Relaxed surfaces of Mg4Sb4Co2Pd5 (P-42m)

Miller indices refer to the conventional cell with roughly a = 6.3 Å, c = 6.3 Å. A slab's termination, or an adsorbate's site, needn't be the most stable one. Unless it was free, the lattice is the bulk crystal's, which may come from another functional.

A (110) slab (8 Co, 16 Mg, 20 Pd and 16 Sb atoms), relaxed in r2SCAN with the first 30 atoms held:
60
Lattice="6.3617 0 0 0 9.0716 0 0 0 30.2348" pbc="T T F"
Sb 1.622 0 11.705
Mg 4.817 0 11.695
Pd 0.002 2.268 11.738
Co 3.179 2.268 11.738
Pd 0.002 6.804 11.738
Co 3.179 6.804 11.738
Sb 1.622 4.536 11.77
Mg 4.817 4.536 11.781
Pd 0.003 0 14.005
Pd 3.176 0 14.005
Mg 1.546 2.311 14.005
Sb 4.739 2.297 14.005
Pd 3.181 4.536 14.005
Mg 1.546 6.76 14.005
Sb 4.739 6.775 14.005
Sb 1.622 4.536 16.24
Mg 4.817 4.536 16.23
Sb 1.622 0 16.305
Mg 4.817 0 16.315
Pd 0.002 2.268 16.273
Co 3.179 2.268 16.273
Pd 0.002 6.804 16.273
Co 3.179 6.804 16.273
Pd 3.181 0 18.54
Mg 1.546 2.225 18.54
Sb 4.739 2.239 18.54
Pd 0.003 4.536 18.54
Pd 3.176 4.536 18.54
Mg 1.546 6.847 18.54
Sb 4.739 6.833 18.54
Sb 1.743 0.002 7.045
Sb 1.795 4.538 7.021
Mg 4.824 4.536 7.131
Mg 4.911 0.001 7.174
Pd 0.12 2.288 7.315
Pd 0.121 6.786 7.315
Co 3.11 2.257 7.39
Co 3.111 6.818 7.39
Sb 4.762 2.257 9.404
Pd 0.079 4.534 9.415
Sb 4.763 6.814 9.404
Mg 1.545 2.188 9.504
Mg 1.546 6.881 9.504
Pd 3.185 9.071 9.48
Pd 3.172 4.535 9.556
Mg 4.878 0 20.641
Sb 1.613 0 20.757
Pd 0.007 2.273 20.826
Pd 0.007 6.797 20.826
Co 3.246 2.289 20.853
Sb 1.633 4.535 20.886
Mg 4.877 4.535 20.878
Co 3.245 6.781 20.853
Pd 3.315 -0.001 22.746
Pd 6.297 -0.001 22.876
Pd 3.264 4.535 22.916
Mg 1.62 2.2 23.081
Mg 1.62 6.871 23.081
Sb 4.72 2.27 23.171
Sb 4.72 6.8 23.171

A (101) slab (12 Co, 24 Mg, 30 Pd and 24 Sb atoms), relaxed in r2SCAN with the first 30 atoms held:
90
Lattice="11.0799 0 0 -3.6526 10.4589 0 0 0 25.7026" pbc="T T F"
Sb -0.827 2.531 11.677
Mg 4.78 2.546 11.703
Pd 1.951 2.55 11.71
Pd -1.736 5.168 11.715
Mg 1.009 5.223 11.725
Co 3.806 5.166 11.712
Mg -2.587 7.776 11.703
Sb 2.887 7.76 11.677
Pd 5.665 7.78 11.71
Co -3.56 10.396 11.712
Pd 1.978 10.397 11.715
Mg 4.723 10.452 11.725
Sb 6.557 5.152 11.752
Sb -0.809 10.381 11.752
Mg 8.422 3.818 13.919
Mg 1.056 9.048 13.919
Mg 1.009 1.216 14.026
Co 3.806 1.234 13.971
Pd 9.344 1.235 13.973
Sb 6.557 1.276 13.978
Sb 2.934 3.844 13.964
Pd 5.662 3.849 13.972
Pd 0.12 3.85 13.974
Mg 4.723 6.445 14.026
Sb -0.809 6.505 13.978
Pd 1.978 6.465 13.973
Co 7.52 6.463 13.971
Pd -1.705 9.079 13.972
Pd 3.834 9.08 13.974
Sb 6.648 9.074 13.964
Sb 6.531 5.107 7.007
Sb -0.835 10.337 7.007
Sb -0.875 2.563 7.088
Sb 2.838 7.792 7.088
Mg 4.722 2.505 7.205
Mg 0.949 5.188 7.186
Mg -2.644 7.734 7.205
Mg 4.663 10.418 7.186
Pd 1.865 2.516 7.384
Co 7.536 2.699 7.448
Pd 5.579 7.746 7.384
Co 0.17 7.929 7.448
Pd 9.249 5.058 7.515
Pd 1.883 10.287 7.515
Mg 0.962 1.167 9.374
Pd 3.714 1.213 9.434
Pd 9.344 1.277 9.435
Co 0.067 3.81 9.413
Sb 2.838 3.902 9.419
Mg 4.676 6.396 9.374
Pd 7.428 6.443 9.434
Pd 1.978 6.507 9.435
Co 3.781 9.04 9.413
Sb 6.551 9.131 9.419
Sb 6.6 1.256 9.459
Pd 5.627 3.891 9.461
Sb -0.767 6.486 9.459
Pd -1.739 9.12 9.461
Mg 8.348 3.817 9.654
Mg 0.982 9.047 9.654
Pd 1.946 2.528 16.232
Mg 4.663 2.613 16.203
Mg 1.17 5.137 16.189
Sb 6.592 5.107 16.234
Pd -1.713 5.186 16.171
Mg -2.704 7.843 16.203
Pd 5.66 7.757 16.232
Sb -0.775 10.336 16.234
Pd 2.001 10.416 16.171
Mg 4.884 10.366 16.189
Sb -0.854 2.544 16.325
Co 7.478 2.48 16.302
Co 0.112 7.709 16.302
Sb 2.859 7.774 16.325
Pd 3.803 1.272 18.301
Pd 5.628 3.717 18.341
Co 0.205 3.903 18.304
Pd 7.516 6.501 18.301
Pd -1.738 8.947 18.341
Co 3.918 9.133 18.304
Pd 9.267 1.181 18.384
Pd 1.901 6.41 18.384
Mg 0.979 1.13 18.505
Mg 4.692 6.36 18.505
Sb 6.551 1.134 18.602
Mg 8.422 3.856 18.562
Sb -0.815 6.363 18.602
Mg 1.056 9.085 18.562
Sb 2.808 3.802 18.677
Sb 6.521 9.031 18.677

A (001) slab (8 Co, 16 Mg, 20 Pd and 16 Sb atoms), relaxed in r2SCAN with the first 30 atoms held:
60
Lattice="9.0716 0 0 0 9.0697 0 0 0 25.5011" pbc="T T F"
Sb 2.239 0 10.354
Sb 6.833 0 10.354
Mg 0 2.225 10.431
Mg 4.536 2.31 10.431
Sb 2.297 4.535 10.354
Sb 6.775 4.535 10.354
Mg 0 6.845 10.431
Mg 4.536 6.759 10.431
Pd 4.536 0 11.979
Pd 2.268 2.267 11.978
Pd 6.804 2.267 11.978
Pd 0 4.535 11.979
Pd 2.268 6.802 11.978
Pd 6.804 6.802 11.978
Mg 2.225 0 13.522
Mg 6.847 0 13.522
Mg 2.311 4.535 13.522
Mg 6.76 4.535 13.522
Sb 0 2.235 13.598
Sb 4.536 2.3 13.598
Sb 0 6.835 13.598
Sb 4.536 6.77 13.598
Pd 0 0 15.157
Pd 4.536 0 15.152
Co 2.268 2.267 15.155
Co 6.804 2.267 15.155
Pd 0 4.535 15.152
Pd 4.536 4.535 15.157
Co 2.268 6.802 15.155
Co 6.804 6.802 15.155
Sb 4.536 2.246 7.15
Sb 0 2.289 7.15
Sb 0 6.781 7.15
Sb 4.536 6.824 7.15
Mg 2.301 0 7.28
Mg 6.77 0 7.28
Mg 2.234 4.535 7.28
Mg 6.837 4.535 7.28
Pd 0 0 8.708
Pd 4.536 4.535 8.708
Pd 4.536 0 8.834
Co 2.268 2.267 8.765
Co 6.804 2.267 8.765
Pd 0 4.535 8.834
Co 2.268 6.802 8.765
Co 6.804 6.802 8.765
Sb 2.243 0 16.807
Sb 6.828 0 16.807
Mg 0 2.242 16.768
Mg 4.536 2.293 16.768
Sb 2.292 4.535 16.807
Sb 6.779 4.535 16.807
Mg 0 6.828 16.768
Mg 4.536 6.777 16.768
Pd 4.536 0 18.147
Pd 2.268 2.267 18.091
Pd 6.804 2.267 18.091
Pd 0 4.535 18.147
Pd 2.268 6.802 18.091
Pd 6.804 6.802 18.091

A (112) slab (8 Co, 16 Mg, 20 Pd and 16 Sb atoms), relaxed in r2SCAN with the first 30 atoms held:
60
Lattice="9.0716 0 0 0 11.0783 0 0 0 23.4397" pbc="T T F"
Mg 0 0.945 9.781
Mg 4.536 0.875 9.83
Pd 4.536 3.655 9.771
Sb 0 6.414 9.813
Sb 4.536 6.468 9.775
Pd 0 9.19 9.764
Pd 4.536 9.193 9.768
Mg 2.225 4.541 11.033
Mg 6.847 4.541 11.033
Sb 2.297 10.087 11.044
Sb 6.775 10.087 11.044
Pd 2.268 1.798 11.072
Pd 6.804 1.798 11.072
Co 2.268 7.335 11.069
Co 6.804 7.335 11.069
Sb 4.536 2.702 12.417
Sb 0 2.755 12.379
Pd 0 5.48 12.373
Pd 4.536 5.477 12.368
Mg 0 8.24 12.434
Mg 4.536 8.311 12.385
Pd 0 11.021 12.375
Mg 2.311 0.828 13.637
Mg 6.76 0.828 13.637
Sb 2.239 6.375 13.648
Sb 6.833 6.375 13.648
Co 2.268 3.622 13.673
Co 6.804 3.622 13.673
Pd 2.268 9.164 13.676
Pd 6.804 9.164 13.676
Sb 0 10.08 7.126
Sb 4.536 10.227 7.153
Mg 0 4.578 7.3
Mg 4.536 4.653 7.263
Pd 0 1.672 7.374
Pd 0 7.322 7.39
Pd 4.536 1.801 7.491
Co 2.265 0.029 8.315
Co 6.807 0.029 8.315
Sb 2.217 2.76 8.31
Sb 6.855 2.76 8.31
Mg 2.344 8.32 8.255
Mg 6.728 8.32 8.255
Pd 2.283 5.568 8.525
Pd 6.789 5.568 8.525
Pd 0 1.65 14.899
Pd 4.536 1.682 15.044
Pd 4.536 7.187 15.023
Mg 4.536 4.404 15.098
Mg 0 4.465 15.138
Sb 0 9.975 15.326
Sb 4.536 10.004 15.321
Pd 2.327 5.367 16.041
Pd 6.745 5.367 16.041
Co 2.27 11.064 15.996
Co 6.801 11.065 15.996
Sb 2.232 2.645 16.245
Sb 6.84 2.645 16.245
Mg 2.288 8.119 16.243
Mg 6.783 8.118 16.243
